Relaxed structures from a DFT study of S on Si's site in Si (Fd-3m)

They can include metastable forms and reference structures, such as a clean host or a free molecule. Learned potentials proposed many of the starting structures, and made any amorphous part.

A periodic cell (SSi255, charge +2), relaxed in r2SCAN:
256
Lattice="-10.8885 10.8885 10.8885 10.8885 -10.8885 10.8885 10.8885 10.8885 -10.8885" pbc="T T T"
Si 9.526 9.527 -9.525
Si 8.166 10.889 -8.166
Si 6.805 9.529 -6.805
Si 12.247 9.526 -6.808
Si 6.806 14.967 -6.806
Si 8.163 8.165 -5.446
Si 13.609 8.165 -5.449
Si 5.448 10.888 -5.44
Si 10.887 10.887 -5.449
Si 9.528 4.084 -4.083
Si 14.972 4.089 -4.078
Si 6.805 6.806 -4.083
Si 12.249 6.804 -4.087
Si 4.083 9.529 -4.082
Si 9.526 9.528 -4.087
Si 6.81 12.251 -4.078
Si 4.082 14.967 -4.082
Si 5.441 2.72 -2.718
Si 16.33 2.724 -2.719
Si 8.163 5.441 -2.725
Si 13.605 5.451 -2.716
Si 5.441 8.165 -2.724
Si 10.88 8.158 -2.732
Si 2.722 10.889 -2.722
Si 8.172 10.883 -2.716
Si 5.445 13.608 -2.719
Si 2.727 16.339 -2.728
Si 4.084 1.363 -1.352
Si 1.361 4.084 -1.357
Si 6.805 4.084 -1.36
Si 12.249 4.079 -1.362
Si 4.084 6.8 -1.366
Si 9.524 6.802 -1.364
Si 1.362 9.527 -1.362
Si 6.8 9.528 -1.362
Si 4.081 12.25 -1.362
Si 1.359 20.415 -1.352
Si -0.002 0.002 0.005
Si 5.445 -0.001 0.005
Si 2.72 2.724 0.005
Si 8.163 2.72 -0.001
Si 13.609 2.718 -0.001
Si -0.002 5.447 0.003
Si 5.441 5.442 -0.001
Si 10.88 5.435 -0.008
Si 16.329 5.44 0.003
Si 2.721 8.162 -0.004
Si 8.156 8.158 -0.008
Si 13.575 8.163 -0.003
Si 0.004 10.89 -0.001
Si 5.439 10.887 -0.001
Si 10.884 10.854 -0.003
Si 2.722 13.615 -0.004
Si 8.161 13.608 0.003
Si 0.002 16.335 -0.001
Si 4.085 -1.363 1.364
Si 9.526 -1.359 1.361
Si 14.973 -1.358 1.359
Si 1.359 1.363 1.364
Si 6.806 1.362 1.363
Si 12.247 1.359 1.359
Si 17.694 1.359 1.361
Si 4.083 4.084 1.363
Si 9.526 4.079 1.362
Si 14.973 4.074 1.36
Si 1.362 6.805 1.361
Si 6.8 6.804 1.362
Si 12.248 6.782 1.36
Si -1.352 9.526 1.36
Si 4.08 9.526 1.359
Si 9.503 9.527 1.36
Si 1.363 12.252 1.359
Si 6.795 12.251 1.36
Si -1.357 14.973 1.362
Si 4.081 14.973 1.361
Si 1.36 17.693 1.363
Si 10.887 -2.717 2.724
Si 16.334 -2.717 2.721
Si 2.722 0 2.722
Si 8.166 0 2.722
Si 13.61 0 2.722
Si -0.005 2.726 2.723
Si 5.448 2.726 2.722
Si 10.887 2.717 2.721
Si 16.334 2.718 2.724
Si 2.722 5.444 2.722
Si 13.61 5.428 2.722
Si -2.729 5.451 2.728
Si 8.172 5.451 2.717
Si 0.004 8.165 2.724
Si 5.439 8.165 2.721
Si 10.884 8.163 2.687
Si -2.707 10.889 2.722
Si 2.722 10.889 2.722
Si 8.15 10.889 2.722
Si 0.004 13.612 2.721
Si 5.439 13.612 2.724
Si 2.722 16.333 2.722
Si -0.005 19.051 2.722
Si 9.526 -4.079 4.083
Si 14.973 -4.074 4.085
Si 6.806 -1.361 4.082
Si 12.247 -1.358 4.085
Si -1.362 1.362 4.082
Si 4.085 1.363 4.081
Si 9.526 1.359 4.084
Si 14.973 1.359 4.085
Si 1.36 4.084 4.082
Si 6.81 4.089 4.085
Si 12.248 4.074 4.085
Si -1.357 6.804 4.083
Si 4.081 6.805 4.084
Si 9.532 6.811 4.095
Si 14.972 6.782 4.084
Si -4.06 9.527 4.084
Si 1.363 9.526 4.085
Si 6.795 9.526 4.085
Si 12.207 9.485 4.126
Si -1.352 12.251 4.085
Si 4.08 12.252 4.085
Si 9.503 12.251 4.084
Si -4.089 14.966 4.095
Si 1.362 14.973 4.084
Si 6.8 14.973 4.083
Si -1.367 17.689 4.085
Si 5.441 -5.442 5.446
Si 16.329 -5.44 5.442
Si 8.163 -2.72 5.446
Si 13.609 -2.717 5.446
Si 5.445 0.002 5.44
Si 10.884 0.001 5.449
Si -2.72 2.72 5.446
Si 2.723 2.724 5.44
Si 8.168 2.724 5.442
Si 13.612 2.717 5.446
Si 0.002 5.442 5.446
Si 5.445 5.447 5.442
Si 10.891 5.44 5.442
Si 2.722 8.162 5.449
Si 8.161 8.169 5.442
Si -5.441 10.854 5.448
Si 0.004 10.887 5.446
Si 5.439 10.89 5.446
Si -2.718 13.608 5.442
Si 2.721 13.615 5.449
Si -0.002 16.33 5.442
Si 10.88 -5.434 5.452
Si -5.437 5.435 5.453
Si -2.713 8.158 5.453
Si 9.524 -6.802 6.809
Si 6.805 -4.083 6.805
Si 12.25 -4.079 6.807
Si 4.084 -1.362 6.796
Si 9.522 -1.362 6.811
Si 1.359 1.363 6.796
Si 6.806 1.361 6.801
Si 12.248 1.359 6.806
Si -1.362 4.084 6.805
Si 4.082 4.084 6.801
Si 9.526 4.082 6.806
Si -4.081 6.802 6.809
Si 1.359 6.8 6.811
Si 6.804 6.805 6.806
Si 12.238 6.811 6.8
Si -6.805 9.527 6.829
Si -1.357 9.528 6.807
Si 4.081 9.527 6.806
Si 9.532 9.516 6.8
Si 6.8 12.249 6.807
Si -4.089 12.261 6.8
Si 1.362 12.25 6.806
Si -6.795 14.966 6.8
Si 10.88 -8.158 8.176
Si 13.605 -5.45 8.16
Si 8.163 -5.441 8.17
Si 5.441 -2.719 8.162
Si 10.887 -2.72 8.169
Si 2.722 0 8.151
Si 8.16 0.006 8.173
Si 0.002 2.72 8.162
Si 5.452 2.73 8.157
Si 10.89 2.724 8.164
Si -2.719 5.441 8.17
Si 2.727 5.438 8.173
Si 8.169 5.448 8.163
Si -5.437 8.158 8.176
Si 0.002 8.165 8.169
Si 5.445 8.169 8.164
Si 10.891 8.169 8.171
Si -8.167 10.889 8.183
Si -2.729 10.883 8.16
Si 2.722 10.889 8.167
Si 8.172 10.894 8.16
Si -0.002 13.608 8.164
Si 9.526 -9.528 9.532
Si 6.805 -6.806 9.527
Si 4.094 -4.078 9.533
Si 9.528 -4.083 9.527
Si 1.36 -1.362 9.504
Si 6.799 -1.372 9.533
Si -1.356 1.372 9.533
Si 4.084 1.362 9.504
Si 9.531 1.361 9.527
Si -4.085 4.084 9.527
Si 1.349 4.078 9.533
Si 6.808 4.086 9.525
Si 12.248 4.089 9.522
Si -6.806 6.804 9.532
Si -1.362 6.806 9.527
Si 4.082 6.81 9.527
Si 9.526 6.805 9.528
Si -4.083 9.528 9.532
Si 1.36 9.529 9.527
Si 6.81 9.526 9.522
Si 4.083 12.248 9.527
Si -1.367 12.251 9.522
Si 8.163 -8.165 10.891
Si 8.17 -2.719 10.891
Si 5.447 0.035 10.885
Si 2.756 2.726 10.885
Si 8.176 2.73 10.881
Si -5.443 5.442 10.891
Si 0.002 5.449 10.891
Si 5.452 5.454 10.881
Si -8.165 8.165 10.893
Si -2.72 8.165 10.891
Si 2.723 8.171 10.887
Si 8.168 8.169 10.887
Si -0.005 10.888 10.885
Si 5.448 10.889 10.885
Si 9.521 -6.8 12.248
Si 6.799 -4.078 12.239
Si 4.125 -1.403 12.207
Si 1.318 1.403 12.207
Si 6.828 1.362 12.249
Si -1.356 4.078 12.239
Si 4.084 4.107 12.249
Si -4.078 6.8 12.248
Si 1.359 6.815 12.248
Si 6.806 6.81 12.25
Si 5.447 -2.726 13.646
S 2.722 0 13.611
Si -0.004 2.726 13.646
Si 5.447 2.726 13.576
Si -2.716 5.438 13.616
Si 8.16 5.438 13.605
Si 2.722 5.46 13.611
Si -5.441 8.162 13.611
Si 4.125 1.403 15.014
Si 1.36 4.107 14.973
Si -6.805 6.805 14.97
Si 2.757 -2.725 16.336
Si -0.004 0.035 16.336
Si -2.732 2.73 16.341
Si 2.687 2.726 16.336
Si 1.36 1.362 17.718

A periodic cell (SSi255, charge +1, net moment 1 μB), relaxed in r2SCAN:
256
Lattice="-10.8885 10.8885 10.8885 10.8885 -10.8885 10.8885 10.8885 10.8885 -10.8885" pbc="T T T"
Si 9.526 9.527 -9.526
Si 10.886 8.165 -8.166
Si 8.165 10.888 -8.166
Si 9.524 6.803 -6.805
Si 6.804 9.528 -6.805
Si 12.248 9.527 -6.807
Si 6.806 14.969 -6.805
Si 8.163 8.165 -5.445
Si 13.608 8.166 -5.446
Si 5.445 10.888 -5.442
Si 10.887 10.887 -5.446
Si 5.449 16.326 -5.438
Si 9.525 4.082 -4.084
Si 14.97 4.086 -4.08
Si 6.803 6.804 -4.084
Si 12.248 6.804 -4.086
Si 4.082 9.528 -4.083
Si 9.525 9.527 -4.086
Si 6.807 12.249 -4.08
Si 4.082 14.968 -4.081
Si 5.44 2.719 -2.721
Si 16.33 2.724 -2.719
Si 8.162 5.442 -2.724
Si 13.606 5.447 -2.719
Si 5.441 8.165 -2.723
Si 10.882 8.161 -2.728
Si 2.721 10.888 -2.722
Si 8.168 10.885 -2.719
Si 5.445 13.609 -2.719
Si 2.725 16.335 -2.724
Si 4.083 1.362 -1.356
Si 9.524 1.361 -1.363
Si 14.97 1.36 -1.361
Si 20.413 1.361 -1.357
Si 1.36 4.085 -1.357
Si 6.803 4.082 -1.362
Si 12.248 4.08 -1.362
Si 4.082 6.803 -1.363
Si 9.524 6.803 -1.363
Si 1.361 9.527 -1.361
Si 6.801 9.527 -1.362
Si 12.246 9.525 -1.375
Si 4.081 12.249 -1.361
Si 4.082 17.692 -1.357
Si -0.002 0.001 0.003
Si 5.444 -0.001 0.003
Si 10.885 -0.001 -0.001
Si 16.333 0.001 -0.001
Si 2.72 2.723 0.003
Si 8.163 2.72 -0.001
Si 13.608 2.72 0
Si -0.003 5.446 0.002
Si 5.441 5.442 -0.001
Si 10.882 5.437 -0.005
Si 16.328 5.444 0.004
Si 2.72 8.165 -0.001
Si 8.158 8.161 -0.005
Si 13.585 8.163 -0.002
Si 0.001 10.89 0
Si 5.441 10.887 0
Si 10.884 10.865 -0.003
Si 2.722 13.612 -0.001
Si 8.165 13.607 0.004
Si 0.001 16.335 -0.001
Si 4.083 -1.362 1.363
Si 9.526 -1.36 1.362
Si 14.971 -1.36 1.361
Si 1.359 1.362 1.363
Si 6.804 1.361 1.362
Si 12.247 1.359 1.361
Si 17.693 1.36 1.362
Si 4.082 4.083 1.362
Si 9.524 4.08 1.361
Si 14.971 4.078 1.361
Si 1.36 6.805 1.362
Si 6.801 6.804 1.361
Si 12.246 6.791 1.36
Si -1.357 9.527 1.361
Si 4.08 9.527 1.361
Si 9.512 9.525 1.359
Si 1.362 12.25 1.361
Si 6.799 12.25 1.361
Si -1.359 14.973 1.361
Si 4.081 14.972 1.362
Si 1.36 17.694 1.362
Si 5.445 -2.724 2.723
Si 10.887 -2.72 2.724
Si 16.332 -2.72 2.721
Si 2.721 0 2.723
Si 8.165 0 2.723
Si 13.609 0 2.723
Si -0.003 2.724 2.723
Si 5.445 2.724 2.722
Si 10.887 2.72 2.721
Si 16.332 2.72 2.724
Si -2.726 5.447 2.726
Si 2.721 5.444 2.723
Si 8.167 5.447 2.719
Si 13.609 5.436 2.723
Si 0.001 8.166 2.724
Si 5.441 8.166 2.721
Si 10.883 8.163 2.699
Si -2.715 10.889 2.723
Si 2.721 10.889 2.723
Si 8.157 10.889 2.723
Si 0.001 13.611 2.721
Si 5.441 13.611 2.724
Si 2.721 16.333 2.723
Si 4.082 -4.083 4.083
Si 9.525 -4.08 4.084
Si 14.971 -4.078 4.084
Si 6.804 -1.361 4.083
Si 12.247 -1.359 4.085
Si -1.362 1.361 4.083
Si 4.083 1.362 4.082
Si 9.526 1.36 4.084
Si 14.971 1.359 4.085
Si 1.36 4.083 4.083
Si 6.806 4.086 4.084
Si 12.248 4.078 4.084
Si -1.359 6.804 4.084
Si 4.081 6.805 4.084
Si 9.53 6.809 4.088
Si 14.973 6.791 4.086
Si -4.07 9.525 4.086
Si 1.362 9.527 4.085
Si 6.799 9.527 4.084
Si 12.193 9.471 4.139
Si -1.357 12.25 4.084
Si 4.08 12.251 4.085
Si 9.512 12.252 4.086
Si -4.088 14.968 4.088
Si 1.361 14.972 4.084
Si 6.801 14.973 4.084
Si 5.441 -5.442 5.446
Si 16.329 -5.444 5.442
Si 8.163 -2.72 5.447
Si 13.608 -2.72 5.445
Si 5.444 0.001 5.442
Si 10.885 0.001 5.447
Si -2.721 2.72 5.446
Si 2.722 2.723 5.442
Si 8.167 2.724 5.443
Si 13.611 2.719 5.445
Si 0.001 5.442 5.446
Si 5.445 5.446 5.443
Si 10.89 5.444 5.442
Si 2.722 8.165 5.447
Si 8.165 8.169 5.442
Si -5.442 10.865 5.449
Si 0.001 10.887 5.446
Si 5.441 10.89 5.446
Si -2.723 13.608 5.442
Si 2.72 13.613 5.447
Si -0.003 16.331 5.443
Si 10.882 -5.438 5.45
Si -2.716 8.161 5.45
Si 8.158 13.616 5.45
Si 9.524 -6.803 6.808
Si 6.803 -4.082 6.807
Si 12.248 -4.08 6.808
Si 4.083 -1.361 6.801
Si 9.524 -1.361 6.808
Si 1.359 1.361 6.801
Si 6.806 1.361 6.803
Si 12.248 1.36 6.806
Si -1.361 4.082 6.807
Si 4.082 4.085 6.803
Si 9.527 4.084 6.805
Si -4.082 6.803 6.808
Si 1.36 6.803 6.808
Si 6.805 6.807 6.805
Si 12.244 6.809 6.802
Si -6.804 9.525 6.82
Si -1.359 9.527 6.808
Si 4.081 9.528 6.806
Si 9.53 9.523 6.802
Si 1.36 12.25 6.806
Si 6.801 12.25 6.808
Si -4.088 12.254 6.802
Si -6.802 14.968 6.802
Si 10.882 -8.161 8.174
Si 8.162 -5.441 8.17
Si 13.606 -5.447 8.164
Si 5.44 -2.719 8.167
Si 10.886 -2.72 8.169
Si 2.721 0 8.159
Si 8.163 0.004 8.169
Si 0.002 2.719 8.166
Si 5.449 2.728 8.16
Si 10.889 2.724 8.165
Si -2.72 5.441 8.17
Si 2.725 5.442 8.169
Si 8.168 5.447 8.164
Si -5.44 8.161 8.174
Si 0.001 8.165 8.169
Si 5.445 8.168 8.165
Si 10.89 8.169 8.167
Si -8.167 10.888 8.175
Si -2.726 10.885 8.165
Si 2.721 10.889 8.167
Si 8.168 10.892 8.165
Si -0.003 13.609 8.165
Si 6.803 -6.804 9.529
Si 4.086 -4.079 9.532
Si 9.525 -4.082 9.529
Si 6.8 -1.365 9.532
Si -1.359 1.365 9.532
Si 4.084 1.363 9.513
Si 9.529 1.361 9.526
Si -4.083 4.082 9.529
Si 1.356 4.08 9.531
Si 6.807 4.086 9.525
Si 12.249 4.085 9.526
Si -1.361 6.804 9.529
Si 4.082 6.808 9.526
Si 9.527 6.806 9.527
Si -9.529 9.527 9.533
Si -4.083 9.527 9.531
Si 1.36 9.528 9.528
Si 6.807 9.528 9.526
Si 8.163 -8.165 10.891
Si 8.165 -2.719 10.892
Si 5.446 0.024 10.886
Si 2.745 2.726 10.885
Si 8.172 2.728 10.883
Si -5.444 5.442 10.891
Si 0.002 5.445 10.892
Si 5.449 5.451 10.883
Si -8.166 8.166 10.891
Si -2.721 8.165 10.891
Si 2.722 8.169 10.888
Si 8.167 8.168 10.887
Si 6.8 -4.079 12.246
Si 4.135 -1.414 12.197
Si 1.305 1.417 12.194
Si 6.819 1.363 12.248
Si -1.358 4.079 12.246
Si 4.084 4.098 12.248
Si 1.359 6.81 12.25
Si 6.806 6.808 12.25
Si 9.524 -6.803 12.25
Si -4.082 6.803 12.25
Si 5.446 -2.725 13.635
S 2.721 0 13.611
Si -0.005 2.726 13.635
Si 5.447 2.726 13.587
Si -2.721 5.442 13.614
Si 8.163 5.442 13.608
Si 2.721 5.452 13.611
Si 4.137 1.415 15.026
Si 1.358 4.097 14.974
Si 2.745 -2.726 16.337
Si -0.005 0.024 16.337
Si 2.697 2.725 16.336
Si 1.358 1.363 17.709

A periodic cell (SSi255), relaxed in r2SCAN:
256
Lattice="-10.8885 10.8885 10.8885 10.8885 -10.8885 10.8885 10.8885 10.8885 -10.8885" pbc="T T T"
Si 9.527 9.528 -9.528
Si 10.887 8.166 -8.167
Si 8.165 10.888 -8.166
Si 9.526 6.805 -6.806
Si 6.804 9.527 -6.805
Si 8.163 8.164 -5.445
Si 13.608 8.166 -5.444
Si 5.443 10.888 -5.444
Si 10.888 10.887 -5.444
Si 14.969 4.084 -4.082
Si 6.801 6.802 -4.086
Si 12.247 6.803 -4.085
Si 4.081 9.527 -4.083
Si 9.524 9.526 -4.085
Si 6.805 12.248 -4.082
Si 4.084 14.969 -4.08
Si 16.33 2.724 -2.72
Si 8.162 5.441 -2.725
Si 13.607 5.445 -2.721
Si 5.442 8.164 -2.724
Si 10.884 8.163 -2.726
Si 2.721 10.888 -2.722
Si 8.165 10.886 -2.722
Si 5.445 13.609 -2.72
Si 2.723 16.332 -2.721
Si 4.081 1.36 -1.36
Si 9.526 1.359 -1.361
Si 14.97 1.362 -1.36
Si 1.358 4.085 -1.358
Si 6.801 4.08 -1.364
Si 12.247 4.081 -1.363
Si 4.08 6.805 -1.361
Si 9.524 6.803 -1.363
Si 1.359 9.528 -1.36
Si 6.802 9.526 -1.363
Si 12.244 9.523 -1.367
Si 4.083 12.249 -1.36
Si 1.362 14.972 -1.361
Si -0.001 0.002 0.001
Si 5.443 -0.002 0.001
Si 10.887 -0.001 0
Si 16.332 0.001 0
Si 2.719 2.722 0.001
Si 8.163 2.721 -0.001
Si 13.608 2.722 0.001
Si -0.003 5.446 0.002
Si 5.442 5.442 -0.002
Si 10.884 5.44 -0.003
Si 2.72 8.166 0
Si 8.161 8.163 -0.003
Si 13.594 8.165 -0.001
Si -0.001 10.89 0.001
Si 5.443 10.887 0.001
Si 10.885 10.873 -0.002
Si 2.722 13.611 0
Si 0 16.335 -0.002
Si 4.082 -1.361 1.363
Si 9.527 -1.362 1.362
Si 14.971 -1.36 1.361
Si 1.36 1.361 1.363
Si 6.803 1.36 1.361
Si 12.248 1.36 1.361
Si 17.692 1.362 1.362
Si -1.363 4.084 1.363
Si 4.081 4.083 1.361
Si 9.524 4.081 1.36
Si 14.97 4.082 1.362
Si 1.359 6.806 1.362
Si 6.802 6.803 1.36
Si 12.244 6.799 1.357
Si -1.361 9.528 1.362
Si 4.081 9.527 1.361
Si 9.52 9.523 1.357
Si 1.361 12.25 1.361
Si 6.803 12.249 1.362
Si -1.36 14.974 1.36
Si 4.083 14.971 1.362
Si 1.36 17.694 1.361
Si 5.443 -2.722 2.723
Si 10.887 -2.722 2.724
Si 16.331 -2.722 2.721
Si 2.721 0 2.723
Si 8.165 0 2.723
Si 13.609 0 2.723
Si -0.001 2.722 2.723
Si 5.443 2.722 2.722
Si 10.887 2.722 2.721
Si 16.331 2.722 2.724
Si -2.724 5.445 2.725
Si 2.721 5.444 2.723
Si 8.165 5.444 2.72
Si 13.609 5.444 2.723
Si -0.001 8.167 2.724
Si 5.443 8.167 2.721
Si 10.885 8.164 2.707
Si -2.723 10.889 2.723
Si 2.721 10.889 2.723
Si 8.165 10.888 2.723
Si -0.001 13.61 2.721
Si 5.443 13.61 2.724
Si 2.721 16.333 2.723
Si 4.082 -4.083 4.084
Si 9.524 -4.081 4.085
Si 14.97 -4.082 4.083
Si 1.36 -1.361 4.082
Si 6.804 -1.361 4.084
Si 12.248 -1.36 4.084
Si -1.362 1.36 4.084
Si 4.082 1.361 4.082
Si 9.527 1.362 4.083
Si 14.971 1.36 4.084
Si -4.082 4.081 4.085
Si 1.36 4.083 4.084
Si 6.804 4.084 4.082
Si 12.249 4.082 4.083
Si -1.36 6.803 4.085
Si 4.083 6.806 4.083
Si 9.53 6.809 4.082
Si 14.975 6.799 4.088
Si -4.078 9.523 4.088
Si 1.361 9.527 4.084
Si 6.803 9.528 4.083
Si 12.183 9.461 4.149
Si -1.361 12.249 4.083
Si 4.081 12.25 4.084
Si 9.52 12.254 4.088
Si 1.359 14.971 4.083
Si 5.442 -5.442 5.447
Si 10.884 -5.44 5.448
Si 8.163 -2.721 5.447
Si 13.608 -2.722 5.445
Si 5.443 0.002 5.444
Si 10.887 0.001 5.445
Si -2.721 2.721 5.447
Si 2.722 2.722 5.444
Si 8.167 2.724 5.443
Si 13.611 2.722 5.445
Si -5.442 5.44 5.449
Si 0 5.442 5.447
Si 5.445 5.446 5.443
Si 10.891 5.448 5.441
Si -2.719 8.163 5.449
Si 2.722 8.166 5.445
Si 8.169 8.17 5.441
Si -5.443 10.873 5.447
Si -0.001 10.887 5.445
Si 5.443 10.89 5.445
Si -2.727 13.607 5.441
Si 2.72 13.611 5.445
Si -0.003 16.331 5.443
Si 9.524 -6.803 6.808
Si 6.801 -4.08 6.809
Si 12.247 -4.081 6.808
Si 4.081 -1.36 6.805
Si 9.526 -1.359 6.806
Si 1.361 1.36 6.805
Si 6.806 1.363 6.803
Si 12.249 1.362 6.805
Si -1.359 4.08 6.809
Si 4.083 4.086 6.803
Si 9.529 4.087 6.803
Si -4.082 6.803 6.808
Si 1.362 6.805 6.806
Si 6.807 6.808 6.803
Si 12.25 6.809 6.802
Si -6.802 9.523 6.812
Si -1.36 9.526 6.808
Si 4.083 9.528 6.805
Si 9.531 9.529 6.801
Si -4.089 12.248 6.801
Si 1.359 12.249 6.805
Si 6.802 12.251 6.808
Si -1.366 14.969 6.803
Si 10.884 -8.163 8.171
Si 8.162 -5.441 8.17
Si 13.607 -5.445 8.167
Si 5.439 -2.718 8.171
Si 10.885 -2.721 8.169
Si 2.721 0 8.166
Si 8.165 0.003 8.167
Si 0.003 2.718 8.171
Si 5.447 2.726 8.162
Si 10.889 2.724 8.165
Si -2.72 5.441 8.17
Si 2.723 5.444 8.167
Si 8.168 5.447 8.164
Si -5.442 8.163 8.171
Si 0 8.164 8.169
Si 5.445 8.168 8.165
Si 10.891 8.17 8.163
Si -8.167 10.888 8.167
Si -2.723 10.886 8.167
Si 2.721 10.889 8.167
Si 8.165 10.891 8.167
Si -5.449 13.607 8.163
Si -0.003 13.609 8.165
Si 9.524 -9.526 9.53
Si 6.801 -6.802 9.531
Si 4.08 -4.078 9.533
Si 9.523 -4.08 9.531
Si 6.8 -1.359 9.532
Si -1.358 1.359 9.532
Si 4.086 1.365 9.522
Si 9.529 1.363 9.526
Si -4.081 4.08 9.531
Si 1.362 4.079 9.532
Si 6.806 4.085 9.526
Si -6.805 6.803 9.53
Si -1.359 6.802 9.531
Si 4.083 6.808 9.526
Si 9.529 6.808 9.525
Si -9.528 9.528 9.529
Si -4.082 9.526 9.53
Si 1.361 9.527 9.528
Si 6.805 9.529 9.527
Si 8.163 -8.164 10.89
Si 5.439 -5.44 10.893
Si 8.161 -2.718 10.893
Si 5.445 0.016 10.887
Si -2.719 2.718 10.893
Si 2.737 2.725 10.886
Si 8.17 2.726 10.885
Si -5.443 5.442 10.89
Si 0.003 5.44 10.893
Si 5.447 5.449 10.885
Si -8.166 8.166 10.889
Si -2.721 8.164 10.89
Si 2.723 8.167 10.889
Si 8.167 8.168 10.887
Si 4.145 -1.423 12.188
Si 1.296 1.426 12.185
Si 6.81 1.365 12.246
Si 4.086 4.089 12.246
Si 6.806 6.808 12.249
Si 6.799 -4.079 12.252
Si -1.358 4.079 12.252
Si -4.084 6.805 12.252
Si 1.361 6.806 12.251
Si 5.445 -2.724 13.627
S 2.722 0 13.611
Si -0.003 2.724 13.627
Si 5.446 2.725 13.595
Si -2.723 5.444 13.613
Si 2.721 5.445 13.611
Si 8.165 5.444 13.608
Si 4.146 1.424 15.035
Si -4.086 4.085 14.974
Si 1.356 4.089 14.976
Si 6.8 4.079 14.97
Si 2.737 -2.725 16.336
Si -0.004 0.015 16.336
Si -2.728 2.726 16.337
Si 2.705 2.724 16.335
Si 5.439 5.44 16.329
Si 1.356 1.365 17.7
Si 4.08 4.078 17.69
